Relaxed surfaces of WRuB4 (P-6m2)

Miller indices refer to the conventional cell with roughly a = 2.9 Å, c = 7.5 Å. A slab's termination, or an adsorbate's site, needn't be the most stable one. Unless it was free, the lattice is the bulk crystal's, which may come from another functional.

A (10-10) slab (16 B, 4 Ru and 4 W atoms), relaxed in r2SCAN with the first 12 atoms held:
24
Lattice="2.9154 0 0 0 7.4879 0 0 0 23.1562" pbc="T T F"
W 1.458 0 6.264
B 1.458 2.293 6.327
B 1.458 5.195 6.327
B 0 1.574 6.765
B 0 5.914 6.765
Ru 0 3.744 7.015
W 0 0 8.645
B 0 2.246 8.645
B 0 5.242 8.645
B 1.458 1.563 9.486
Ru 1.458 3.744 9.486
B 1.458 5.925 9.486
W 1.458 0 11.18
B 1.458 2.247 11.167
B 1.458 5.24 11.167
B 0 1.564 12.007
Ru 0 3.744 11.955
B 0 5.924 12.007
W 0 0 13.695
B 0 2.25 13.771
B 0 5.238 13.771
B 1.458 1.586 14.305
Ru 1.458 3.744 14.297
B 1.458 5.902 14.305

A (10-10) slab (16 B, 4 Ru and 4 W atoms), relaxed in r2SCAN with the first 12 atoms held:
24
Lattice="2.9154 0 0 0 7.4879 0 0 0 23.1562" pbc="T T F"
B 1.458 1.583 6.337
Ru 1.458 3.744 6.33
B 1.458 5.904 6.337
B 0 2.247 6.869
B 0 5.241 6.869
W 0 0 6.956
B 0 1.563 8.645
Ru 0 3.744 8.645
B 0 5.925 8.645
W 1.458 0 9.486
B 1.458 2.246 9.486
B 1.458 5.242 9.486
Ru 1.458 3.744 11.109
B 1.458 1.542 11.195
B 1.458 5.946 11.195
B 0 2.279 11.931
B 0 5.209 11.931
W 0 0 12.079
Ru 0 3.744 13.59
B 0 1.587 13.999
B 0 5.901 13.999
B 1.458 2.324 14.315
B 1.458 5.164 14.315
W 1.458 0 14.43

A (10-10) slab with H2O added as an adsorbate (48 B, 2 H, 1 O, 12 Ru and 12 W atoms), relaxed in r2SCAN with the first 36 atoms held:
75
Lattice="2.9154 7.4879 0 -8.7463 0 0 0 0 23.1562" pbc="T T F"
B -7.289 1.583 6.337
B -4.373 1.583 6.337
B -1.458 1.583 6.337
Ru -4.373 3.744 6.33
Ru -1.458 3.744 6.33
Ru 1.458 3.744 6.33
B -4.373 5.904 6.337
B -1.458 5.904 6.337
B 1.458 5.904 6.337
B -5.831 2.247 6.869
B -2.915 2.247 6.869
B 0 2.247 6.869
B -5.831 5.241 6.869
B -2.915 5.241 6.869
B 0 5.241 6.869
W -5.831 0 6.956
W -2.915 0 6.956
W 0 0 6.956
B -5.831 1.563 8.645
B -2.915 1.563 8.645
B 0 1.563 8.645
Ru -5.831 3.744 8.645
Ru -2.915 3.744 8.645
Ru 0 3.744 8.645
B -5.831 5.925 8.645
B -2.915 5.925 8.645
B 0 5.925 8.645
W -7.289 0 9.486
W -4.373 0 9.486
W -1.458 0 9.486
B -7.289 2.246 9.486
B -4.373 2.246 9.486
B -1.458 2.246 9.486
B -4.373 5.242 9.486
B -1.458 5.242 9.486
B 1.458 5.242 9.486
Ru -4.385 3.742 11.108
Ru -1.456 3.748 11.103
Ru 1.456 3.746 11.124
B -7.28 1.542 11.174
B -4.367 1.552 11.209
B -1.464 1.552 11.187
B -4.357 5.934 11.212
B -1.468 5.937 11.211
B 1.457 5.949 11.173
B -2.917 2.334 11.916
B -2.92 5.153 11.924
B 0 5.218 11.939
W -8.729 0.004 12.041
B -5.837 2.249 11.975
B 0.004 2.249 11.964
B -5.835 5.241 11.975
W -5.808 0.017 12.051
W 0.032 7.485 12.05
Ru -0.062 3.748 13.601
Ru -5.879 3.762 13.626
Ru -2.981 3.753 13.604
B -5.86 1.566 13.825
B -0.117 1.558 13.808
B -5.852 5.96 13.817
B -0.125 5.911 13.875
B -7.362 2.301 14.181
B 1.394 5.22 14.226
B -1.535 2.295 14.346
W -1.629 0.015 14.377
B -4.478 2.321 14.434
B -4.479 5.195 14.439
B -1.543 5.165 14.351
W -7.321 0.002 14.541
W -4.466 -0.001 14.52
B -3.015 1.674 14.779
B -3.005 5.817 14.781
O -7.683 0.673 16.692
H 0.183 1.081 16.692
H -4.823 7.389 17.267

A (10-10) slab with H2O added as an adsorbate (48 B, 2 H, 1 O, 12 Ru and 12 W atoms), relaxed in r2SCAN with the first 36 atoms held:
75
Lattice="2.9154 7.4879 0 -8.7463 0 0 0 0 23.1562" pbc="T T F"
W -7.289 0 6.264
W -4.373 0 6.264
W -1.458 0 6.264
B -7.289 2.293 6.327
B -4.373 2.293 6.327
B -1.458 2.293 6.327
B -4.373 5.195 6.327
B -1.458 5.195 6.327
B 1.458 5.195 6.327
B -5.831 1.574 6.765
B -2.915 1.574 6.765
B 0 1.574 6.765
B -5.831 5.914 6.765
B -2.915 5.914 6.765
B 0 5.914 6.765
Ru -5.831 3.744 7.015
Ru -2.915 3.744 7.015
Ru 0 3.744 7.015
W -5.831 0 8.645
W -2.915 0 8.645
W 0 0 8.645
B -5.831 2.246 8.645
B -2.915 2.246 8.645
B 0 2.246 8.645
B -5.831 5.242 8.645
B -2.915 5.242 8.645
B 0 5.242 8.645
B -7.289 1.563 9.486
B -4.373 1.563 9.486
B -1.458 1.563 9.486
Ru -4.373 3.744 9.486
Ru -1.458 3.744 9.486
Ru 1.458 3.744 9.486
B -4.373 5.925 9.486
B -1.458 5.925 9.486
B 1.458 5.925 9.486
W -7.288 0.001 11.18
W -4.374 -0.001 11.179
W -1.458 0 11.181
B -7.291 2.249 11.168
B -4.374 2.248 11.166
B -1.456 2.247 11.168
B -4.373 5.241 11.168
B -1.457 5.239 11.168
B 1.457 5.241 11.169
B -5.831 1.564 12.003
B -2.917 1.563 12.004
B -0.001 1.563 12.008
Ru -5.828 3.745 11.961
Ru -2.919 3.744 11.961
Ru 0 3.744 11.961
B -5.829 5.926 12.008
B -2.916 5.924 12.006
B 0.001 5.924 12.008
W -5.832 0.001 13.696
W -2.913 0.002 13.697
W -0.002 0 13.698
B 0.001 2.244 13.781
B -5.839 2.254 13.763
B -2.91 2.255 13.761
B -5.834 5.236 13.769
B -2.911 5.237 13.772
B -0.001 5.244 13.781
B -7.287 1.585 14.327
B -4.373 1.575 14.258
B -1.461 1.592 14.324
Ru -4.374 3.742 14.325
Ru -1.455 3.745 14.294
Ru 1.454 3.743 14.294
B -4.374 5.911 14.278
B -1.459 5.906 14.32
B 1.46 5.899 14.317
O -4.374 3.65 16.648
H -5.104 3.054 16.855
H -3.571 3.154 16.85

A (10-10) slab with NH3 added as an adsorbate (48 B, 3 H, 1 N, 12 Ru and 12 W atoms), relaxed in r2SCAN with the first 36 atoms held:
76
Lattice="2.9154 7.4879 0 -8.7463 0 0 0 0 23.1562" pbc="T T F"
B -7.289 1.583 6.337
B -4.373 1.583 6.337
B -1.458 1.583 6.337
Ru -4.373 3.744 6.33
Ru -1.458 3.744 6.33
Ru 1.458 3.744 6.33
B -4.373 5.904 6.337
B -1.458 5.904 6.337
B 1.458 5.904 6.337
B -5.831 2.247 6.869
B -2.915 2.247 6.869
B 0 2.247 6.869
B -5.831 5.241 6.869
B -2.915 5.241 6.869
B 0 5.241 6.869
W -5.831 0 6.956
W -2.915 0 6.956
W 0 0 6.956
B -5.831 1.563 8.645
B -2.915 1.563 8.645
B 0 1.563 8.645
Ru -5.831 3.744 8.645
Ru -2.915 3.744 8.645
Ru 0 3.744 8.645
B -5.831 5.925 8.645
B -2.915 5.925 8.645
B 0 5.925 8.645
W -7.289 0 9.486
W -4.373 0 9.486
W -1.458 0 9.486
B -7.289 2.246 9.486
B -4.373 2.246 9.486
B -1.458 2.246 9.486
B -4.373 5.242 9.486
B -1.458 5.242 9.486
B 1.458 5.242 9.486
Ru -4.369 3.746 11.109
Ru -1.462 3.742 11.113
Ru 1.451 3.742 11.106
B -1.463 1.544 11.18
B -7.29 1.551 11.196
B -4.37 1.551 11.209
B -4.363 5.948 11.179
B -1.453 5.939 11.217
B 1.453 5.936 11.187
B -5.831 2.322 11.883
B -0.001 5.168 11.907
B -2.907 2.257 11.974
B -0.014 2.255 11.984
B -5.824 5.222 11.957
B -2.92 5.229 11.959
W -5.828 7.487 12.029
W -5.824 0.004 12.069
W -2.894 0.01 12.067
Ru -5.846 3.693 13.596
Ru -2.936 3.746 13.615
Ru -0.025 3.757 13.601
B -0.046 1.578 13.847
B -5.883 5.88 13.817
B -2.932 1.579 13.877
B -2.915 5.924 13.877
B -7.343 2.287 14.348
B -4.38 2.285 14.336
B -4.393 5.163 14.27
B 1.422 5.153 14.312
B -1.506 5.163 14.369
W 1.377 7.433 14.378
W -4.388 7.469 14.428
W -1.481 7.478 14.537
B -5.867 1.639 14.635
B -1.485 2.317 14.603
B -0.042 5.798 14.719
N -1.463 2.527 16.208
H -1.38 3.518 16.436
H -0.669 2.034 16.618
H -2.323 2.163 16.619

A (10-10) slab with NH3 added as an adsorbate (48 B, 3 H, 1 N, 12 Ru and 12 W atoms), relaxed in r2SCAN with the first 36 atoms held:
76
Lattice="2.9154 7.4879 0 -8.7463 0 0 0 0 23.1562" pbc="T T F"
B -7.289 1.583 6.337
B -4.373 1.583 6.337
B -1.458 1.583 6.337
Ru -4.373 3.744 6.33
Ru -1.458 3.744 6.33
Ru 1.458 3.744 6.33
B -4.373 5.904 6.337
B -1.458 5.904 6.337
B 1.458 5.904 6.337
B -5.831 2.247 6.869
B -2.915 2.247 6.869
B 0 2.247 6.869
B -5.831 5.241 6.869
B -2.915 5.241 6.869
B 0 5.241 6.869
W -5.831 0 6.956
W -2.915 0 6.956
W 0 0 6.956
B -5.831 1.563 8.645
B -2.915 1.563 8.645
B 0 1.563 8.645
Ru -5.831 3.744 8.645
Ru -2.915 3.744 8.645
Ru 0 3.744 8.645
B -5.831 5.925 8.645
B -2.915 5.925 8.645
B 0 5.925 8.645
W -7.289 0 9.486
W -4.373 0 9.486
W -1.458 0 9.486
B -7.289 2.246 9.486
B -4.373 2.246 9.486
B -1.458 2.246 9.486
B -4.373 5.242 9.486
B -1.458 5.242 9.486
B 1.458 5.242 9.486
Ru -4.381 3.742 11.115
Ru -1.462 3.74 11.112
Ru 1.456 3.741 11.115
B -4.381 1.547 11.211
B -1.456 1.541 11.176
B -7.275 1.553 11.215
B -4.373 5.943 11.172
B -1.456 5.932 11.2
B 1.453 5.936 11.188
B -5.83 2.316 11.924
B -2.912 2.271 11.939
B -0.004 5.156 11.898
B -0.004 2.253 11.99
B -5.834 5.237 11.978
B -2.93 5.243 11.969
W -5.821 7.487 12.039
W -2.892 7.452 12.043
W -2.887 0.004 12.051
Ru -5.883 3.719 13.618
Ru -2.965 3.741 13.606
Ru -0.064 3.759 13.637
B -0.012 1.543 13.804
B -5.939 5.932 13.794
B -2.946 5.933 13.798
B -3.02 1.58 13.883
B -4.44 5.196 14.171
B -4.456 2.311 14.313
B -1.516 2.282 14.256
B -1.549 5.188 14.381
B 1.404 5.196 14.377
W 1.31 7.487 14.389
W -4.462 0.012 14.498
B -7.392 2.3 14.451
W -7.32 0.005 14.564
B -0.081 5.824 14.716
B -5.922 1.679 14.757
N -4.594 6.67 16.67
H -5.421 6.084 16.753
H -3.778 6.112 16.903
H -4.666 7.418 17.349

A (10-10) slab (48 B, 12 Ru and 12 W atoms), relaxed in r2SCAN with the first 36 atoms held:
72
Lattice="2.9154 7.4879 0 -8.7463 0 0 0 0 23.1562" pbc="T T F"
B -7.289 1.583 6.337
B -4.373 1.583 6.337
B -1.458 1.583 6.337
Ru -4.373 3.744 6.33
Ru -1.458 3.744 6.33
Ru 1.458 3.744 6.33
B -4.373 5.904 6.337
B -1.458 5.904 6.337
B 1.458 5.904 6.337
B -5.831 2.247 6.869
B -2.915 2.247 6.869
B 0 2.247 6.869
B -5.831 5.241 6.869
B -2.915 5.241 6.869
B 0 5.241 6.869
W -5.831 0 6.956
W -2.915 0 6.956
W 0 0 6.956
B -5.831 1.563 8.645
B -2.915 1.563 8.645
B 0 1.563 8.645
Ru -5.831 3.744 8.645
Ru -2.915 3.744 8.645
Ru 0 3.744 8.645
B -5.831 5.925 8.645
B -2.915 5.925 8.645
B 0 5.925 8.645
W -7.289 0 9.486
W -4.373 0 9.486
W -1.458 0 9.486
B -7.289 2.246 9.486
B -4.373 2.246 9.486
B -1.458 2.246 9.486
B -4.373 5.242 9.486
B -1.458 5.242 9.486
B 1.458 5.242 9.486
Ru -4.372 3.746 11.108
Ru -1.459 3.742 11.108
Ru 1.458 3.744 11.104
B -7.283 1.549 11.195
B -4.374 1.545 11.211
B -1.463 1.539 11.182
B -4.368 5.949 11.181
B -1.457 5.943 11.211
B 1.453 5.94 11.196
B -5.83 2.323 11.892
B -2.909 2.266 11.947
B -2.922 5.222 11.946
B -0.001 5.166 11.89
W 0 0 12.036
B -0.005 2.261 11.965
B -5.826 5.227 11.965
W -5.835 0.001 12.08
W 0.003 7.486 12.081
Ru -5.829 3.716 13.599
Ru -2.915 3.745 13.606
Ru -0.002 3.774 13.599
B 0.025 1.578 13.835
B -5.855 5.912 13.839
B -2.933 1.574 13.911
B -2.898 5.916 13.913
B -4.367 2.315 14.339
B -1.453 2.311 14.278
B -4.377 5.18 14.277
B -1.464 5.176 14.337
W -1.484 0.007 14.429
B -7.304 2.308 14.352
B 1.473 5.181 14.352
W -4.346 7.485 14.428
W -4.374 0.002 14.518
B -5.837 1.656 14.635
B 0.006 5.837 14.627

A (10-10) slab with NH3 added as an adsorbate (48 B, 3 H, 1 N, 12 Ru and 12 W atoms), relaxed in r2SCAN with the first 36 atoms held:
76
Lattice="2.9154 7.4879 0 -8.7463 0 0 0 0 23.1562" pbc="T T F"
B -7.289 1.583 6.337
B -4.373 1.583 6.337
B -1.458 1.583 6.337
Ru -4.373 3.744 6.33
Ru -1.458 3.744 6.33
Ru 1.458 3.744 6.33
B -4.373 5.904 6.337
B -1.458 5.904 6.337
B 1.458 5.904 6.337
B -5.831 2.247 6.869
B -2.915 2.247 6.869
B 0 2.247 6.869
B -5.831 5.241 6.869
B -2.915 5.241 6.869
B 0 5.241 6.869
W -5.831 0 6.956
W -2.915 0 6.956
W 0 0 6.956
B -5.831 1.563 8.645
B -2.915 1.563 8.645
B 0 1.563 8.645
Ru -5.831 3.744 8.645
Ru -2.915 3.744 8.645
Ru 0 3.744 8.645
B -5.831 5.925 8.645
B -2.915 5.925 8.645
B 0 5.925 8.645
W -7.289 0 9.486
W -4.373 0 9.486
W -1.458 0 9.486
B -7.289 2.246 9.486
B -4.373 2.246 9.486
B -1.458 2.246 9.486
B -4.373 5.242 9.486
B -1.458 5.242 9.486
B 1.458 5.242 9.486
Ru -7.288 3.741 11.125
Ru -4.374 3.74 11.104
Ru -1.446 3.745 11.111
B -7.288 1.539 11.173
B -4.359 1.55 11.213
B -1.473 1.554 11.214
B -4.364 5.935 11.185
B -1.463 5.934 11.205
B 1.45 5.944 11.168
B -5.829 2.269 11.94
B -2.91 2.332 11.933
B -2.913 5.154 11.917
B 0.003 2.245 11.982
B -5.833 5.24 11.963
B 0.007 5.245 11.982
W -0.02 7.46 12.045
W 2.904 7.483 12.037
W -5.861 0.004 12.052
Ru -5.772 3.742 13.6
Ru -2.85 3.738 13.602
Ru 0.044 3.726 13.634
B 0.01 1.524 13.815
B -5.713 5.937 13.792
B 0.015 5.928 13.793
B -5.707 1.578 13.878
B 1.526 5.203 14.144
B -7.231 2.268 14.215
B -4.292 5.194 14.332
B -4.289 2.327 14.358
B -1.35 5.175 14.446
W -4.206 7.475 14.382
W -4.282 0.006 14.524
B -1.352 2.292 14.462
W 1.48 7.484 14.561
B -2.83 1.679 14.805
B -2.816 5.817 14.783
N 1.647 6.628 16.658
H -6.248 6.083 16.757
H 0.854 6.025 16.859
H 1.661 7.368 17.35

A (10-10) slab with NH3 added as an adsorbate (48 B, 3 H, 1 N, 12 Ru and 12 W atoms), relaxed in r2SCAN with the first 36 atoms held:
76
Lattice="2.9154 7.4879 0 -8.7463 0 0 0 0 23.1562" pbc="T T F"
W -7.289 0 6.264
W -4.373 0 6.264
W -1.458 0 6.264
B -7.289 2.293 6.327
B -4.373 2.293 6.327
B -1.458 2.293 6.327
B -4.373 5.195 6.327
B -1.458 5.195 6.327
B 1.458 5.195 6.327
B -5.831 1.574 6.765
B -2.915 1.574 6.765
B 0 1.574 6.765
B -5.831 5.914 6.765
B -2.915 5.914 6.765
B 0 5.914 6.765
Ru -5.831 3.744 7.015
Ru -2.915 3.744 7.015
Ru 0 3.744 7.015
W -5.831 0 8.645
W -2.915 0 8.645
W 0 0 8.645
B -5.831 2.246 8.645
B -2.915 2.246 8.645
B 0 2.246 8.645
B -5.831 5.242 8.645
B -2.915 5.242 8.645
B 0 5.242 8.645
B -7.289 1.563 9.486
B -4.373 1.563 9.486
B -1.458 1.563 9.486
Ru -4.373 3.744 9.486
Ru -1.458 3.744 9.486
Ru 1.458 3.744 9.486
B -4.373 5.925 9.486
B -1.458 5.925 9.486
B 1.458 5.925 9.486
W -7.289 -0.001 11.179
W -4.373 0 11.181
W -1.457 0.001 11.179
B -7.29 2.249 11.168
B -4.37 2.246 11.169
B -1.46 2.248 11.168
B -4.37 5.24 11.168
B -1.461 5.242 11.169
B 1.459 5.24 11.168
B -5.832 1.563 12.006
B -2.917 1.563 12.009
B 0 1.565 12.004
Ru -5.831 3.744 11.96
Ru -2.916 3.744 11.964
Ru 0.001 3.744 11.962
B -5.831 5.924 12.004
B -2.914 5.925 12.009
B 0.002 5.925 12.005
W -5.828 0.002 13.7
W 0 0 13.698
W -0.002 7.487 13.699
B -2.914 2.244 13.781
B -5.824 2.256 13.762
B -0.007 2.256 13.764
B -5.822 5.234 13.763
B -2.916 5.246 13.781
B -0.004 5.231 13.761
B -7.288 1.577 14.265
B -4.375 1.592 14.327
B -1.455 1.584 14.328
Ru -7.286 3.744 14.335
Ru -4.367 3.746 14.294
Ru -1.462 3.743 14.296
B -4.374 5.905 14.331
B -1.454 5.896 14.324
B 1.458 5.912 14.262
N -7.209 3.741 16.547
H -6.626 2.98 16.878
H 0.606 3.625 16.928
H -6.822 4.609 16.899

A (10-10) slab with NH3 added as an adsorbate (48 B, 3 H, 1 N, 12 Ru and 12 W atoms), relaxed in r2SCAN with the first 36 atoms held:
76
Lattice="2.9154 7.4879 0 -8.7463 0 0 0 0 23.1562" pbc="T T F"
W -7.289 0 6.264
W -4.373 0 6.264
W -1.458 0 6.264
B -7.289 2.293 6.327
B -4.373 2.293 6.327
B -1.458 2.293 6.327
B -4.373 5.195 6.327
B -1.458 5.195 6.327
B 1.458 5.195 6.327
B -5.831 1.574 6.765
B -2.915 1.574 6.765
B 0 1.574 6.765
B -5.831 5.914 6.765
B -2.915 5.914 6.765
B 0 5.914 6.765
Ru -5.831 3.744 7.015
Ru -2.915 3.744 7.015
Ru 0 3.744 7.015
W -5.831 0 8.645
W -2.915 0 8.645
W 0 0 8.645
B -5.831 2.246 8.645
B -2.915 2.246 8.645
B 0 2.246 8.645
B -5.831 5.242 8.645
B -2.915 5.242 8.645
B 0 5.242 8.645
B -7.289 1.563 9.486
B -4.373 1.563 9.486
B -1.458 1.563 9.486
Ru -4.373 3.744 9.486
Ru -1.458 3.744 9.486
Ru 1.458 3.744 9.486
B -4.373 5.925 9.486
B -1.458 5.925 9.486
B 1.458 5.925 9.486
W -4.372 -0.001 11.179
B -7.291 2.247 11.163
B -4.372 2.249 11.164
B -1.459 2.248 11.163
B -4.38 5.239 11.171
B -1.449 5.241 11.171
B 1.457 5.239 11.174
W -4.375 7.487 11.179
W 1.457 7.487 11.179
B -5.832 1.56 12.002
B -2.916 1.567 12.003
B -0.002 1.565 11.999
Ru -5.834 3.74 11.96
Ru -2.914 3.746 11.958
Ru 0.001 3.744 11.959
B -5.834 5.919 12.034
B -2.914 5.924 12.005
B 0.005 5.924 12.037
W -8.732 0.002 13.68
W -2.933 0.008 13.684
B -5.83 2.243 13.75
B -0.008 2.238 13.748
W -2.914 7.479 13.69
B -2.909 2.251 13.768
B -2.914 5.23 13.774
B -5.877 5.261 13.81
B 0.044 5.264 13.807
B -7.29 1.577 14.283
B -4.374 1.591 14.298
B -1.457 1.577 14.326
Ru -7.292 3.698 14.302
Ru -4.386 3.742 14.294
Ru -1.443 3.743 14.295
B -4.384 5.893 14.306
B -1.447 5.894 14.312
B 1.457 5.918 14.61
N 1.451 6.038 16.236
H 1.448 7.012 16.54
H -6.468 5.578 16.617
H 0.62 5.577 16.609

A (10-10) slab (48 B, 12 Ru and 12 W atoms), relaxed in r2SCAN with the first 36 atoms held:
72
Lattice="2.9154 7.4879 0 -8.7463 0 0 0 0 23.1562" pbc="T T F"
B -7.289 1.583 6.337
B -4.373 1.583 6.337
B -1.458 1.583 6.337
Ru -4.373 3.744 6.33
Ru -1.458 3.744 6.33
Ru 1.458 3.744 6.33
B -4.373 5.904 6.337
B -1.458 5.904 6.337
B 1.458 5.904 6.337
B -5.831 2.247 6.869
B -2.915 2.247 6.869
B 0 2.247 6.869
B -5.831 5.241 6.869
B -2.915 5.241 6.869
B 0 5.241 6.869
W -5.831 0 6.956
W -2.915 0 6.956
W 0 0 6.956
B -5.831 1.563 8.645
B -2.915 1.563 8.645
B 0 1.563 8.645
Ru -5.831 3.744 8.645
Ru -2.915 3.744 8.645
Ru 0 3.744 8.645
B -5.831 5.925 8.645
B -2.915 5.925 8.645
B 0 5.925 8.645
W -7.289 0 9.486
W -4.373 0 9.486
W -1.458 0 9.486
B -7.289 2.246 9.486
B -4.373 2.246 9.486
B -1.458 2.246 9.486
B -4.373 5.242 9.486
B -1.458 5.242 9.486
B 1.458 5.242 9.486
Ru -4.381 3.739 11.103
Ru -1.45 3.749 11.103
Ru 1.458 3.744 11.118
B -7.282 1.54 11.176
B -4.367 1.548 11.215
B -1.466 1.553 11.195
B -4.365 5.935 11.196
B -1.464 5.94 11.215
B 1.45 5.948 11.176
B -2.912 2.334 11.912
B -2.919 5.153 11.912
W 0 0 12.026
B -5.834 2.263 11.954
B 0.006 2.255 11.961
B -5.838 5.232 11.961
B 0.003 5.225 11.953
W -2.91 0.001 12.07
W -2.92 7.487 12.069
Ru -5.827 3.744 13.608
Ru -2.917 3.743 13.599
Ru -0.006 3.743 13.607
B -0.035 1.56 13.831
B -5.797 5.928 13.831
B -5.793 1.572 13.881
B -0.041 5.915 13.883
B -7.295 2.293 14.241
B 1.461 5.195 14.241
W -7.237 0 14.419
W -1.512 -0.001 14.418
B -4.386 2.324 14.39
B -1.449 2.301 14.363
B -4.385 5.187 14.365
B -1.449 5.162 14.39
W -4.375 -0.001 14.535
B -2.922 1.666 14.734
B -2.913 5.821 14.738
